Relaxed structures: amorphous SiO2/HfO2 with an oxide layer of 50% Ho and 50% Sc

Each slab has the added oxide between SiO2 below and HfO2 above. Learned potentials melted, quenched and relaxed it. DFT then relaxed only its middle, for up to 12 steps.

A slab (Hf24Ho4O108Sc4Si24), relaxed in r2SCAN:
164
Lattice="10.5 0 0 0 10.5 0 0 0 29" pbc="T T F"
O 6.786 10.088 5.451
O 4.285 0.281 5.644
O 1.712 0.873 5.58
O 9.535 0.22 5.657
O 4.627 8.132 5.711
O 7.779 2.079 6.011
O 3.583 2.873 6.003
O 4.343 5.45 5.958
O 2.183 6.984 6.026
Si 5.308 9.598 6.062
Si 8.001 0.454 6.189
Si 3.167 1.306 6.212
O 9.868 6.897 6.335
Si 0.483 0.132 6.391
Si 3.774 6.914 6.422
O 8.024 4.979 6.602
O 0.832 9.074 6.665
Si 4.42 4.039 6.786
Si 0.841 7.464 6.814
Si 7.532 3.424 6.934
O 5.934 3.531 6.993
Si 8.569 6.41 7.225
O 7.524 7.674 7.467
O 5.565 9.463 7.659
O 7.997 10.326 7.718
O 0.487 0.898 7.838
O 3.092 1.121 7.817
O 3.866 6.94 8.067
Si 7.041 9.083 8.221
O 8.294 2.97 8.286
O 3.903 4.361 8.3
O 1.005 6.893 8.338
O 9.058 6.115 8.735
Si 1.804 0.98 8.783
Si 3.947 5.738 9.173
Si 0.024 6.166 9.38
O 1.792 2.404 9.467
O 0.601 4.688 9.569
O 6.802 8.763 9.767
O 1.958 10.247 9.823
Si 8.316 2.918 9.908
O 5.295 6.47 9.892
Si 0.789 3.298 10.292
O 9.841 2.613 10.405
O 3.085 5.47 10.517
Si 5.532 7.988 10.504
O 4.214 8.988 10.463
O 7.459 1.679 10.551
O 7.807 4.245 10.751
O 10.412 6.82 10.842
Si 2.979 9.857 11.069
O 3.458 0.911 11.561
O 1.679 3.339 11.682
O 5.989 7.849 12.014
Si 7.723 1.39 12.128
O 9.142 0.646 12.326
Si 2.511 1.991 12.332
Si 10.402 6.189 12.33
O 2.255 9.053 12.278
Si 8.097 4.358 12.377
Sc 2.966 4.983 12.404
O 9.719 4.712 12.457
O 1.284 1.03 12.698
O 6.555 0.511 12.819
O 7.807 2.833 12.925
O 1.432 6.135 12.91
Si 10.367 0.763 13.374
O 3.302 2.927 13.388
O 7.433 5.441 13.354
O 9.74 7.207 13.362
Sc 1.164 8.233 13.739
O 4.178 5.837 13.858
Ho 6.057 7.098 13.865
O 10.387 9.87 14.196
Si 6.211 0.165 14.36
O 10.182 2.007 14.368
O 5.521 9.19 14.563
O 4.953 0.962 14.972
O 7.608 0.501 15.249
Ho 9.007 6.052 15.279
O 2.461 8.255 15.292
O 7.659 7.755 15.416
Si 4.191 5.446 15.463
Ho 3.693 2.593 15.589
O 8.292 4.01 15.715
O 5.254 4.217 15.668
O 10.406 7.722 15.685
Sc 9.058 9.238 15.688
Hf 8.912 2.246 15.798
Hf 3.759 9.691 15.753
O 2.468 0.706 15.873
O 2.772 4.702 15.855
O 4.95 6.71 16.212
O 10.454 2.401 17.183
O 10.406 5.666 17.155
Hf 1.168 7.778 17.201
O 10.461 9.789 17.21
Sc 6.549 7.738 17.327
O 5.155 9.658 17.3
Ho 6.633 4.095 17.395
O 5.229 2.178 17.462
O 7.725 6.071 17.471
O 7.839 9.469 17.539
O 7.855 2.174 17.599
O 2.531 2.611 17.619
O 2.568 9.363 17.617
Hf 1.399 0.756 17.734
Hf 1.418 4.403 17.777
O 2.381 6.215 17.804
Hf 6.502 0.626 18.018
O 5.012 4.414 18.837
O 10.425 7.727 18.821
O 5.175 7.633 18.895
Hf 9.132 5.972 18.967
Hf 4.005 2.534 19.079
Hf 9.305 2.496 19.116
Hf 3.981 9.38 19.13
Hf 9.253 9.444 19.065
O 10.465 4.183 19.205
Hf 3.887 6.096 19.158
O 10.437 0.771 19.256
O 2.655 0.745 19.415
O 5.176 0.651 19.48
O 7.936 4.195 19.451
O 2.615 4.26 19.543
O 7.888 0.653 19.569
O 8.014 7.731 19.555
O 2.745 7.818 19.682
O 3.832 2.489 21.203
O 9.083 2.485 21.199
O 3.833 5.987 21.201
O 9.082 5.983 21.2
O 3.832 9.486 21.202
O 9.082 9.483 21.2
O 1.304 2.485 21.398
O 6.555 2.484 21.396
O 1.304 5.986 21.396
O 6.553 5.984 21.395
O 1.304 9.486 21.397
O 6.553 9.484 21.395
Hf 2.416 0.736 21.686
Hf 7.666 0.734 21.682
Hf 2.417 4.237 21.686
Hf 7.668 4.234 21.682
Hf 2.418 7.736 21.684
Hf 7.666 7.735 21.682
Hf 5.081 2.484 22.787
Hf 10.329 2.484 22.785
Hf 5.08 5.984 22.785
Hf 10.329 5.983 22.785
Hf 5.081 9.483 22.786
Hf 10.331 9.483 22.786
O 0.975 0.734 23.209
O 3.783 0.738 23.16
O 6.225 0.734 23.208
O 9.032 0.737 23.157
O 0.974 4.234 23.207
O 3.783 4.241 23.161
O 6.225 4.233 23.207
O 9.033 4.236 23.158
O 0.975 7.735 23.209
O 3.784 7.737 23.161
O 6.226 7.733 23.205
O 9.033 7.735 23.157

A slab (Hf24Ho4O108Sc4Si24), relaxed in r2SCAN:
164
Lattice="10.5 0 0 0 10.5 0 0 0 29" pbc="T T F"
O 10.209 9.089 5.346
O 7.659 10.104 5.336
O 9.969 1.146 5.433
O 5.078 9.391 5.411
O 5.818 1.536 5.451
O 4.571 6.675 5.527
O 2.568 8.235 5.546
O 1.618 2.688 5.696
Si 6.171 0 5.912
O 4.926 4.071 5.897
O 2.42 5.132 5.937
Si 9.177 10.267 5.866
Si 4.148 8.184 6
O 7.561 3.459 6.085
Si 1.2 8.951 6.06
O 1.77 10.483 6.072
Si 0.911 1.338 6.202
Si 6.017 2.934 6.29
Si 4.015 5.354 6.315
Si 1.333 4.062 6.531
O 10.188 4.301 6.537
Si 8.727 3.839 7.175
O 0.701 8.116 7.364
O 6.209 0.022 7.542
O 9.097 10.41 7.506
O 4.386 8.223 7.623
O 0.667 1.459 7.802
O 5.759 2.565 7.861
O 4.184 5.686 7.924
O 8.077 5.046 8.036
O 8.884 2.545 8.148
O 1.819 3.884 8.052
Si 9.695 1.157 8.392
Si 5.887 1.155 8.652
Si 4.749 7.035 8.683
O 1.845 6.433 8.807
O 6.361 6.863 8.893
Si 0.97 7.788 8.899
Si 1.815 4.898 9.342
Si 7.048 5.361 9.312
O 1.953 8.986 9.445
O 9.723 0.535 9.828
O 5.78 4.53 9.838
O 10.175 7.551 9.796
O 4.132 7.666 10.085
O 6.157 1.054 10.153
O 0.512 4.732 10.235
O 3.156 4.716 10.17
O 4.081 10.374 10.401
Si 3.213 8.985 10.456
O 8.122 4.914 10.614
O 4.372 2.636 10.897
Si 4.501 4.249 10.886
Sc 9.899 6.11 11.072
Si 9.667 0.683 11.417
Si 4.653 1.126 11.401
O 8.872 2.115 11.536
Si 8.385 3.633 11.781
O 0.708 0.687 11.927
O 2.523 9.073 11.962
O 8.921 9.906 12.032
O 4.65 5.02 12.267
O 3.281 1.05 12.493
O 9.662 4.344 12.495
Si 2.02 0.01 12.595
O 5.788 1.09 12.602
O 7.037 3.551 12.66
O 9.449 7.207 12.681
Si 8.85 8.657 13.104
O 1.773 4.285 13.444
Si 6.209 2.37 13.542
O 7.345 8.368 13.579
Si 0.237 4.095 13.815
O 4.826 3 14.115
Sc 4.234 4.971 14.218
O 1.828 10.466 14.197
O 0.127 2.559 14.446
O 9.549 9.189 14.477
O 7.281 1.851 14.618
Ho 2.602 2.387 14.595
Ho 7.937 6.24 14.801
O 9.833 4.87 14.906
O 5.639 6.084 15.035
Sc 3.478 9.702 15.377
Ho 7.307 9.776 15.352
O 5.251 8.991 15.493
Hf 8.873 2.89 15.667
O 3.047 4.146 15.77
O 2.175 8.416 16.02
Ho 0.302 9.93 16.009
O 7.667 4.426 16.078
O 8.977 0.846 16.163
O 3.255 1.003 16.204
O 7.608 7.783 16.212
Hf 5.536 7.214 16.739
O 3.855 6.237 17.386
O 9.348 2.938 17.63
O 1.496 2.757 17.714
Hf 2.688 4.55 17.708
O 6.94 9.946 17.682
O 6.883 2.497 17.831
O 1.396 6.19 17.85
O 9.599 9.485 17.77
O 9.229 6.159 17.941
Hf 2.606 7.848 17.933
O 1.727 9.968 17.938
O 6.662 6.249 17.993
Hf 8.248 0.982 18.127
O 4.494 8.609 18.133
Hf 2.852 1.285 18.23
Hf 7.911 4.619 18.194
Sc 8.252 7.885 18.295
O 3.978 3.212 18.506
O 4.473 0.802 19.255
Hf 5.676 2.602 19.428
Hf 0.244 2.835 19.409
Hf 5.768 9.684 19.375
O 9.705 1.002 19.485
Hf 0.127 6.13 19.457
Hf 0.314 9.683 19.46
O 9.509 4.412 19.694
O 9.748 7.953 19.746
O 6.804 4.226 19.832
O 1.634 4.452 19.759
O 1.793 8.051 19.783
O 6.969 0.912 19.872
O 1.684 1.12 19.885
O 7.006 8.23 19.856
O 0.487 2.72 21.527
O 5.738 2.723 21.531
O 0.492 6.223 21.529
O 5.741 6.221 21.53
O 0.49 9.725 21.529
O 5.741 9.724 21.531
O 3.016 2.722 21.729
O 8.266 2.721 21.726
O 3.019 6.22 21.727
O 8.269 6.222 21.724
O 3.019 9.722 21.727
O 8.267 9.722 21.733
Hf 1.905 0.971 22.012
Hf 7.155 0.972 22.016
Hf 1.905 4.472 22.014
Hf 7.155 4.471 22.013
Hf 1.907 7.971 22.013
Hf 7.156 7.971 22.015
Hf 4.49 2.721 23.118
Hf 9.742 2.72 23.114
Hf 4.493 6.22 23.117
Hf 9.742 6.22 23.114
Hf 4.492 9.722 23.116
Hf 9.745 9.72 23.118
O 0.54 0.972 23.486
O 3.347 0.972 23.54
O 5.789 0.973 23.489
O 8.599 0.973 23.542
O 0.537 4.471 23.484
O 3.346 4.472 23.542
O 5.788 4.47 23.487
O 8.597 4.472 23.537
O 0.539 7.973 23.485
O 3.349 7.972 23.539
O 5.789 7.97 23.487
O 8.598 7.969 23.541

A slab (Hf24Ho4O108Sc4Si24), relaxed in r2SCAN:
164
Lattice="10.5 0 0 0 10.5 0 0 0 29" pbc="T T F"
O 7.376 3.233 5.025
O 6.539 0.26 5.433
Si 7.037 1.801 5.81
O 9.09 5.178 5.925
O 6.461 5.6 5.979
Si 7.638 4.477 6.066
O 8.537 1.467 6.338
O 4.227 7.091 6.439
O 10.352 9.984 6.395
O 6.605 8.215 6.498
O 0.634 2.072 6.618
O 5.668 2.308 6.55
Si 6.073 9.755 6.65
O 10.481 7.232 6.653
Si 5.798 6.813 6.808
O 4.453 9.65 6.787
Si 9.944 0.983 6.925
O 2.06 8.692 6.92
O 3.15 3.108 7.015
O 0.946 4.693 7.027
Si 10.15 5.696 7.051
Si 0.469 8.68 7.17
Si 3.575 8.362 7.257
Si 1.544 3.213 7.356
O 7.687 3.846 7.564
Si 4.573 2.698 7.676
O 6.627 10.364 8.066
O 5.784 6.479 8.415
O 9.738 0.863 8.525
O 9.519 5.755 8.544
O 4.537 1.378 8.632
O 5.279 3.87 8.591
O 3.736 7.984 8.846
O 0.088 8.867 8.752
O 1.504 2.949 8.944
Si 6.876 3.673 8.948
Si 5.978 0.838 9.197
O 6.995 2.11 9.405
Si 4.636 6.82 9.513
Si 10.478 10.324 9.551
O 1.442 0.499 9.9
Si 8.704 5.838 9.908
O 7.617 4.595 10.047
O 3.564 5.721 9.999
O 7.916 7.212 10.161
Si 1.783 2.076 10.269
O 5.767 0.071 10.595
O 3.271 2.478 10.757
O 5.431 7.163 10.869
O 9.603 10.132 10.901
O 9.464 5.587 11.301
O 1.304 5.768 11.289
O 0.732 2.53 11.411
Si 2.888 5.86 11.473
Si 6.922 7.297 11.466
O 5.674 3.453 11.654
Si 4.116 3.196 11.97
Si 0.114 6.467 12.11
O 0.032 8.096 12.077
O 7.031 8.779 12.06
Si 5.903 9.949 12.08
O 2.972 7.316 12.16
O 3.453 4.663 12.384
Si 10.041 9.636 12.418
Ho 7.612 3.877 12.463
O 7.286 6.215 12.63
O 4.529 9.309 12.599
Si 0.245 1.942 12.843
O 9.092 2.111 12.83
O 0.595 0.322 12.893
O 6.344 0.504 13.208
O 3.85 2.288 13.258
Si 3.749 8.097 13.339
O 10.398 6.081 13.644
O 8.967 9.643 13.639
O 4.696 6.927 13.997
O 0.862 2.789 14.063
Sc 8.094 0.921 14.192
O 6.821 2.829 14.161
O 2.814 8.775 14.447
Sc 5.119 1.671 14.522
Ho 8.269 6.633 14.63
O 8.582 4.56 14.728
Ho 0.345 4.543 15.12
Hf 4.466 5.598 15.432
O 2.57 4.697 15.556
O 9.121 1.944 15.742
O 3.42 1.069 15.783
O 4.829 3.421 15.831
O 6.607 1.03 15.906
Sc 7.48 3.389 15.904
O 6.462 5.944 16.004
O 9.787 6.611 16.209
Ho 2.94 9.544 16.349
Hf 2.919 2.868 16.376
O 3.641 7.089 16.483
O 0.799 3.1 17.083
Hf 9.888 1.494 17.478
O 0.973 0.091 17.56
O 4.887 9.932 17.579
Hf 6.507 0.747 17.807
O 8.248 4.924 17.805
O 4.629 5.042 17.831
O 8.397 10.341 17.793
O 7.918 2.365 17.977
Sc 6.439 6.116 18.049
O 1.216 5.663 18.074
Hf 9.72 6.436 18.102
Hf 3.151 6.472 18.268
O 2.935 2.953 18.454
O 7.882 7.449 18.537
O 2.619 8.413 18.506
O 5.546 2.118 18.932
O 10.295 8.142 19.045
Hf 1.194 3.901 19.102
O 4.935 7.299 19.069
O 10.103 2.614 19.268
Hf 1.177 9.644 19.317
Hf 4.634 3.733 19.403
Hf 8.329 3.727 19.405
Hf 4.561 9.201 19.381
Hf 8.441 9.161 19.384
O 6.476 4.796 19.804
O 9.892 5.092 19.843
O 6.496 10.03 19.752
O 2.944 5.052 19.922
O 2.979 10.423 19.954
O 9.934 10.488 19.956
O 1.211 3.857 21.537
O 4.705 3.858 21.536
O 8.208 3.862 21.531
O 1.206 9.108 21.534
O 4.714 9.109 21.532
O 8.204 9.11 21.534
O 1.207 1.133 21.734
O 4.71 1.133 21.727
O 8.208 1.138 21.718
O 1.21 6.383 21.729
O 4.708 6.385 21.725
O 8.207 6.385 21.727
Hf 2.958 0.02 22.017
Hf 6.46 0.018 22.016
Hf 9.956 0.02 22.018
Hf 2.959 5.268 22.021
Hf 6.457 5.27 22.017
Hf 9.958 5.271 22.017
Hf 1.208 2.606 23.121
Hf 4.71 2.603 23.119
Hf 8.208 2.604 23.113
Hf 1.208 7.854 23.117
Hf 4.71 7.854 23.117
Hf 8.207 7.855 23.118
O 2.96 1.455 23.544
O 6.463 1.453 23.541
O 9.953 1.456 23.544
O 2.958 3.896 23.495
O 6.456 3.895 23.487
O 9.956 3.898 23.488
O 2.96 6.706 23.545
O 6.457 6.704 23.544
O 9.958 6.706 23.543
O 2.958 9.147 23.486
O 6.457 9.146 23.492
O 9.953 9.147 23.489

A slab (Hf24Ho4O108Sc4Si24), relaxed in r2SCAN:
164
Lattice="10.5 0 0 0 10.5 0 0 0 29" pbc="T T F"
O 6.931 1.698 5.281
O 6.355 4.455 5.511
O 7.755 9.486 5.505
O 8.863 3.273 5.63
O 6.727 7.056 5.78
Si 7.271 3.165 5.925
O 9.401 7.14 5.868
Si 6.895 0.259 6.083
O 0.881 2.665 6.118
O 5.298 10.439 6.085
O 4.234 6.1 6.195
Si 8.002 7.991 6.167
Si 5.842 5.8 6.326
O 1.516 6.285 6.334
O 3.029 1.208 6.703
O 3.01 3.944 6.725
Si 10.006 3.238 6.767
Si 2.876 5.554 6.919
Si 10.464 6.344 6.874
Si 2.219 2.569 7.037
O 10.113 4.796 7.213
Si 4.367 0.51 7.288
O 7.133 3.147 7.538
O 7.339 0.576 7.641
O 8.03 8.326 7.752
O 6.109 5.636 7.913
O 9.803 2.257 8.086
O 5.075 1.674 8.191
O 10.271 7.116 8.298
O 4.183 9.731 8.251
Si 6.678 1.872 8.408
O 2.779 5.827 8.519
O 1.797 2.549 8.617
Si 8.895 7.682 8.956
O 5.128 7.612 9.194
Si 0.313 2.716 9.334
Si 5.812 6.173 9.45
O 8.374 6.198 9.37
Si 4.62 9.065 9.629
O 10.455 4.261 9.776
O 4.778 4.939 9.912
O 6.781 1.893 10.006
Si 3.171 5.17 9.993
O 9.286 8.613 10.208
O 5.753 9.956 10.347
Si 9.194 5.142 10.362
O 3.336 8.919 10.62
O 0.214 1.786 10.652
O 2.748 3.787 10.738
O 8.086 4.158 10.909
O 6.467 6.308 10.925
Si 5.854 0.944 11.018
O 2.713 6.342 11.031
O 4.316 1.516 11.11
O 9.937 6.253 11.4
Si 9.92 7.898 11.536
Si 2.636 7.859 11.574
Si 3.441 2.727 11.823
Sc 6.333 4.526 11.778
O 1.04 8.151 11.818
O 6.747 0.904 12.332
Si 0.426 1.947 12.277
O 2.065 2.096 12.52
O 4.616 3.431 12.705
O 10.062 3.224 12.797
O 9.133 8.411 12.801
Sc 8.346 10.29 12.843
O 10.198 0.713 13.063
O 3.23 7.82 13.093
O 7.32 3.838 13.389
O 5.76 8.865 13.47
Ho 0.844 6.341 13.652
Si 8.894 3.757 13.836
Si 4.689 7.732 13.894
O 5.232 6.233 14.018
O 9.485 5.264 14.076
O 2.149 4.932 14.315
O 7.942 0.052 14.719
Ho 5.74 2.835 14.848
O 4.863 0.676 15.113
O 8.758 2.854 15.173
O 0.284 7.458 15.328
Hf 6.202 9.724 15.282
Ho 9.907 0.978 15.507
O 3.687 3.074 15.482
Si 2.285 3.909 15.533
O 4.527 8.197 15.517
O 1.116 2.725 15.624
Ho 8.945 6.321 15.844
O 7.365 7.843 15.84
O 1.284 10.292 15.824
Sc 2.988 0.996 16.028
Sc 5.749 6.276 15.988
O 6.905 4.657 16.067
O 2.041 4.666 16.99
Hf 0.692 8.728 16.993
O 6.41 2.076 17.112
O 9.324 9.934 17.149
O 4.295 6.02 17.331
O 9.579 4.725 17.38
O 6.025 9.783 17.414
O 9.608 2.02 17.506
Hf 7.9 3.389 17.463
O 2.292 7.608 17.5
O 9.552 7.432 17.612
Hf 4.209 8.245 17.64
O 3.372 10.105 17.614
O 2.392 2.024 17.674
Hf 0.757 3.264 17.831
O 6.134 7.304 17.873
Hf 7.777 8.521 17.971
Hf 6.215 0.922 18.831
O 7.328 4.697 18.824
O 0.81 9.956 18.779
Hf 2.551 5.855 18.852
Hf 9.579 0.581 19.011
Hf 2.482 0.69 19.094
Hf 5.651 5.716 19.144
Hf 9.717 6.023 19.129
O 0.867 4.655 19.257
O 7.794 10.049 19.279
O 7.829 2.082 19.384
O 4.056 4.654 19.439
O 4.389 1.447 19.466
O 0.72 1.937 19.534
O 4.134 7.407 19.524
O 0.796 7.136 19.552
O 8.003 7.259 19.564
O 2.539 0.811 21.175
O 6.042 0.812 21.174
O 9.537 0.805 21.172
O 2.533 6.06 21.172
O 6.04 6.062 21.17
O 9.543 6.055 21.17
O 2.54 3.336 21.363
O 6.039 3.338 21.361
O 9.539 3.331 21.366
O 2.539 8.586 21.364
O 6.039 8.588 21.361
O 9.541 8.582 21.363
Hf 0.789 2.217 21.655
Hf 4.289 2.221 21.656
Hf 7.788 2.218 21.657
Hf 0.789 7.466 21.657
Hf 4.288 7.472 21.653
Hf 7.788 7.469 21.651
Hf 2.539 4.804 22.754
Hf 6.039 4.805 22.752
Hf 9.539 4.803 22.755
Hf 2.539 10.053 22.756
Hf 6.04 10.054 22.755
Hf 9.539 10.052 22.755
O 0.787 0.843 23.127
O 4.289 0.846 23.126
O 7.79 0.845 23.131
O 0.786 6.093 23.131
O 4.287 6.096 23.122
O 7.788 6.096 23.123
O 0.79 3.652 23.181
O 4.29 3.655 23.181
O 7.786 3.655 23.181
O 0.79 8.902 23.183
O 4.29 8.904 23.183
O 7.788 8.903 23.178

A slab (Hf24Ho4O108Sc4Si24), relaxed in r2SCAN:
164
Lattice="10.5 0 0 0 10.5 0 0 0 29" pbc="T T F"
O 0.493 5.216 5.137
O 2.573 7.153 5.325
O 10.473 7.84 5.58
O 10.097 2.412 5.741
Si 1.056 6.641 5.763
O 5.292 7.533 5.845
O 3.752 9.564 5.877
O 7.954 8.522 5.99
Si 0.107 3.94 6.129
O 7.368 5.939 6.205
Si 3.743 7.962 6.177
O 5.491 1.182 6.343
Si 6.806 7.455 6.46
Si 9.496 8.738 6.532
O 10.063 10.273 6.467
O 2.925 1.389 6.616
Si 4.159 0.345 6.769
Si 9.605 1.288 6.849
O 1.523 3.655 6.833
O 8.011 1.134 6.877
O 6.892 3.44 6.997
O 9.396 4.462 7.067
Si 7.82 4.749 7.23
Si 6.64 1.864 7.275
O 1.114 6.364 7.355
Si 2.595 2.684 7.507
O 3.295 7.754 7.742
O 3.906 3.559 7.826
O 6.683 7.696 8.072
O 9.544 8.254 8.094
O 10.08 1.79 8.343
O 5.128 5.672 8.294
O 4.412 10.347 8.306
Si 2.109 6.927 8.487
O 7.615 5.301 8.749
O 6.284 1.548 8.84
O 2.072 2.208 8.943
Si 4.027 4.717 8.947
Si 6.416 6.373 8.957
O 2.709 5.643 9.258
O 1.433 8.112 9.369
Si 10.442 8.798 9.41
Si 0.634 1.666 9.543
O 0.587 10.42 9.719
Ho 3.223 10.036 9.976
Si 6.488 0.795 10.289
O 4.371 3.905 10.296
O 6.171 6.964 10.423
O 9.654 8.002 10.549
O 5.773 9.794 10.496
O 8.011 0.565 10.846
O 0.336 2.688 10.79
O 3.831 8.221 10.929
O 3.374 1.375 11.039
O 10.45 5.44 10.988
Si 5.419 8.253 11.098
O 5.876 1.899 11.276
Si 4.399 2.589 11.308
Si 9.974 6.881 11.685
Si 0.368 4.047 11.758
Si 8.323 0.244 12.437
O 9.529 9.704 12.538
O 1.764 4.381 12.572
O 8.705 6.586 12.614
O 0.72 7.47 12.603
O 5.855 8.029 12.637
O 4.326 3.261 12.758
O 9.925 3.835 13.076
O 6.944 10.293 13.19
O 8.74 1.577 13.278
Sc 2.078 6.309 13.528
Sc 8.452 5.035 13.742
Si 6.071 9.104 13.826
Sc 0.03 8.974 14.046
O 6.768 4.039 14.172
O 4.581 9.652 14.222
Hf 4.619 3.629 14.612
Hf 1.313 3.672 14.623
O 1.853 9.816 14.568
O 0.56 5.662 14.694
Si 9.34 1.411 14.774
O 3.083 5.006 14.817
O 0.391 1.889 14.897
O 3.103 7.53 14.911
Si 3.265 9.153 15.035
O 2.912 2.509 15.071
O 6.793 8.39 15.081
O 9.334 10.333 15.112
O 10.016 7.818 15.669
O 8.342 5.468 15.839
O 8.529 2.257 15.879
O 5.359 5.233 15.979
O 5.474 2.602 16.149
Hf 7.191 3.645 16.167
Sc 6.612 6.846 16.275
Ho 1.94 0.968 16.37
O 1.002 4.14 16.615
Hf 3.498 6.042 16.609
Hf 10.315 6.026 16.634
O 3.433 9.749 16.562
Ho 9.041 9.222 16.931
O 4.832 7.438 17.191
O 1.668 6.754 17.337
O 0.175 0.23 17.492
O 7.416 7.841 17.753
O 5.516 0.501 18.049
O 2.582 2.219 18.054
O 6.915 3.951 18.105
O 3.383 4.698 18.098
Ho 4.702 2.812 18.216
Hf 4.637 9.122 18.226
O 9.801 4.609 18.324
O 9.867 7.47 18.395
Hf 1.454 3.916 18.608
O 3.072 8.573 19.13
O 8.54 9.865 19.079
Hf 1.339 7.589 19.219
O 8.495 1.919 19.302
Hf 10.203 0.65 19.351
Hf 6.887 0.613 19.469
Hf 8.361 4.022 19.509
Hf 8.118 7.724 19.604
O 0.609 2.432 19.81
O 6.142 9.139 19.825
O 5.929 2.303 19.941
O 1.194 5.704 19.862
O 7.612 5.871 19.904
O 0.575 9.364 19.924
O 4.473 0.564 21.504
O 9.724 0.561 21.5
O 4.473 4.068 21.506
O 9.725 4.062 21.496
O 4.472 7.564 21.507
O 9.722 7.561 21.497
O 1.753 0.56 21.704
O 7.003 0.56 21.69
O 1.754 4.059 21.7
O 7.003 4.06 21.691
O 1.753 7.562 21.702
O 7 7.558 21.698
Hf 0.64 2.31 21.985
Hf 5.888 2.31 21.982
Hf 0.641 5.81 21.982
Hf 5.886 5.808 21.989
Hf 0.639 9.309 21.985
Hf 5.888 9.31 21.984
Hf 3.227 0.56 23.092
Hf 8.474 0.558 23.082
Hf 3.226 4.06 23.093
Hf 8.476 4.058 23.081
Hf 3.226 7.56 23.094
Hf 8.477 7.557 23.083
O 2.081 2.311 23.517
O 4.523 2.313 23.458
O 7.33 2.308 23.505
O 9.771 2.313 23.456
O 2.08 5.811 23.513
O 4.523 5.811 23.468
O 7.331 5.806 23.511
O 9.772 5.808 23.453
O 2.082 9.311 23.516
O 4.525 9.313 23.462
O 7.331 9.311 23.506
O 9.772 9.306 23.456

A slab (Hf24Ho4O108Sc4Si24), relaxed in r2SCAN:
164
Lattice="10.5 0 0 0 10.5 0 0 0 29" pbc="T T F"
O 1.396 0.926 5.251
O 4.021 1.155 5.293
O 2.792 8.955 5.298
O 6.609 2.054 5.446
O 0.823 3.657 5.556
Si 2.76 0.124 5.711
O 9.337 1.757 5.698
O 4.261 6.503 5.748
O 4.731 3.863 5.821
Si 0.438 2.083 5.941
Si 5.057 2.26 5.979
O 1.676 6.366 6.145
Si 2.963 7.455 6.128
O 9.622 5.495 6.357
Si 7.914 2.068 6.451
Si 0.707 5.04 6.495
Si 5.08 5.308 6.546
O 6.716 5.609 6.559
Si 8.201 5.135 7.128
O 8.079 3.522 7.155
O 2.84 0.066 7.33
O 0.707 1.94 7.523
O 7.493 1.018 7.642
O 5.08 1.998 7.592
O 3.342 8.028 7.606
O 5.368 9.921 7.905
O 1.086 4.467 8.007
O 4.499 5.243 8.075
Si 3.788 9.513 8.099
Si 6.01 0.874 8.321
O 8.447 5.785 8.585
Si 0.792 3.009 8.726
O 9.886 2.992 9.488
Si 4.713 5.488 9.652
O 3.545 9.505 9.682
O 6.029 0.91 9.904
O 1.939 2.755 9.864
O 6.244 5.097 9.913
Si 7.74 5.645 10.053
O 4.392 6.985 10.206
O 3.852 4.419 10.479
O 1.913 7.705 10.6
Si 3.46 8.239 10.681
O 7.581 7.1 10.755
Si 9.178 3.093 10.946
O 8.107 1.882 10.997
O 8.514 4.585 10.984
Si 2.914 3.259 11.061
O 9.832 8.286 11.069
Si 7.021 0.74 11.165
O 7.634 9.735 11.292
O 3.696 1.932 11.643
Si 8.291 8.292 11.561
Si 0.731 7.744 11.672
O 3.77 8.814 12.147
O 10.142 2.877 12.166
O 2.252 3.897 12.415
O 6.096 0.979 12.452
O 0.578 6.344 12.461
Si 4.716 1.672 12.888
O 1.019 8.688 12.968
O 8.248 7.904 13.19
O 5.024 3.169 13.488
Sc 2.081 5.513 13.645
Ho 0.971 2.549 13.666
O 1.373 0.488 13.784
Hf 2.743 9.448 13.755
O 4.112 0.673 14.035
O 7.533 3.314 14.294
O 2.92 7.304 14.426
Ho 10.37 7.309 14.431
O 5.869 7.379 14.597
Si 7.435 7.608 14.636
Si 5.96 3.521 14.759
O 0.491 5.217 14.857
O 7.663 0.893 15.074
O 9.929 2.164 15.215
Si 8.326 2.335 15.346
O 3.157 4.855 15.25
O 8.477 6.57 15.342
O 5.842 4.921 15.548
O 7.805 8.933 15.521
O 2.364 2.185 15.635
Sc 0.699 0.314 15.71
Hf 4.379 6.472 15.676
O 2.674 9.849 15.789
O 0.079 8.913 15.875
O 5.482 2.495 15.962
Si 7.232 10.305 16.146
Hf 3.97 0.949 16.257
O 5.668 10.157 16.433
Ho 9.425 4.857 16.533
O 8.018 3.054 16.768
Hf 2.613 3.73 16.841
O 4.049 7.759 17.167
O 0.744 3.845 17.532
Ho 9.129 8.361 17.545
O 1.085 0.418 17.618
O 4.163 5.05 17.629
O 10.333 6.445 17.617
O 7.995 10.494 17.574
O 3.781 2.397 17.831
Hf 6.072 3.807 17.76
Sc 2.205 8.98 17.803
O 7.485 5.216 17.949
O 7.016 7.877 17.906
O 3.808 10.316 18.042
Hf 5.381 8.903 18.299
O 0.391 8.76 18.766
O 6.369 2.308 18.948
O 2.342 7.301 19.117
O 9.515 1.949 19.326
Hf 0.423 0.28 19.483
Hf 7.65 0.911 19.468
Hf 0.387 3.416 19.457
Hf 3.802 5.99 19.456
Hf 7.17 6.453 19.467
Hf 0.331 6.756 19.538
Sc 3.544 1.149 19.559
O 1.775 2.024 19.733
O 5.274 7.408 19.666
O 8.922 7.38 19.662
O 5.648 4.84 19.836
O 5.914 10.171 19.819
O 2.056 4.824 19.92
O 9.548 4.824 19.953
O 2.268 10.025 20.003
O 9.085 10.038 20.03
O 0.431 0.789 21.595
O 3.941 0.789 21.597
O 7.431 0.789 21.598
O 0.435 6.04 21.595
O 3.939 6.038 21.596
O 7.433 6.039 21.596
O 0.435 3.509 21.784
O 3.937 3.508 21.786
O 7.439 3.509 21.788
O 0.431 8.76 21.798
O 3.935 8.759 21.795
O 7.429 8.758 21.797
Hf 2.187 4.623 22.073
Hf 5.688 4.626 22.073
Hf 9.187 4.624 22.074
Hf 2.183 9.871 22.079
Hf 5.683 9.876 22.084
Hf 9.18 9.872 22.081
Hf 0.433 2.036 23.178
Hf 3.935 2.037 23.18
Hf 7.435 2.038 23.182
Hf 0.432 7.283 23.184
Hf 3.933 7.284 23.184
Hf 7.43 7.283 23.185
O 2.183 0.737 23.551
O 5.684 0.741 23.561
O 9.181 0.738 23.554
O 2.184 3.179 23.598
O 5.686 3.183 23.599
O 9.188 3.181 23.604
O 2.183 5.984 23.551
O 5.684 5.986 23.555
O 9.184 5.986 23.553
O 2.183 8.427 23.607
O 5.68 8.43 23.613
O 9.179 8.427 23.609
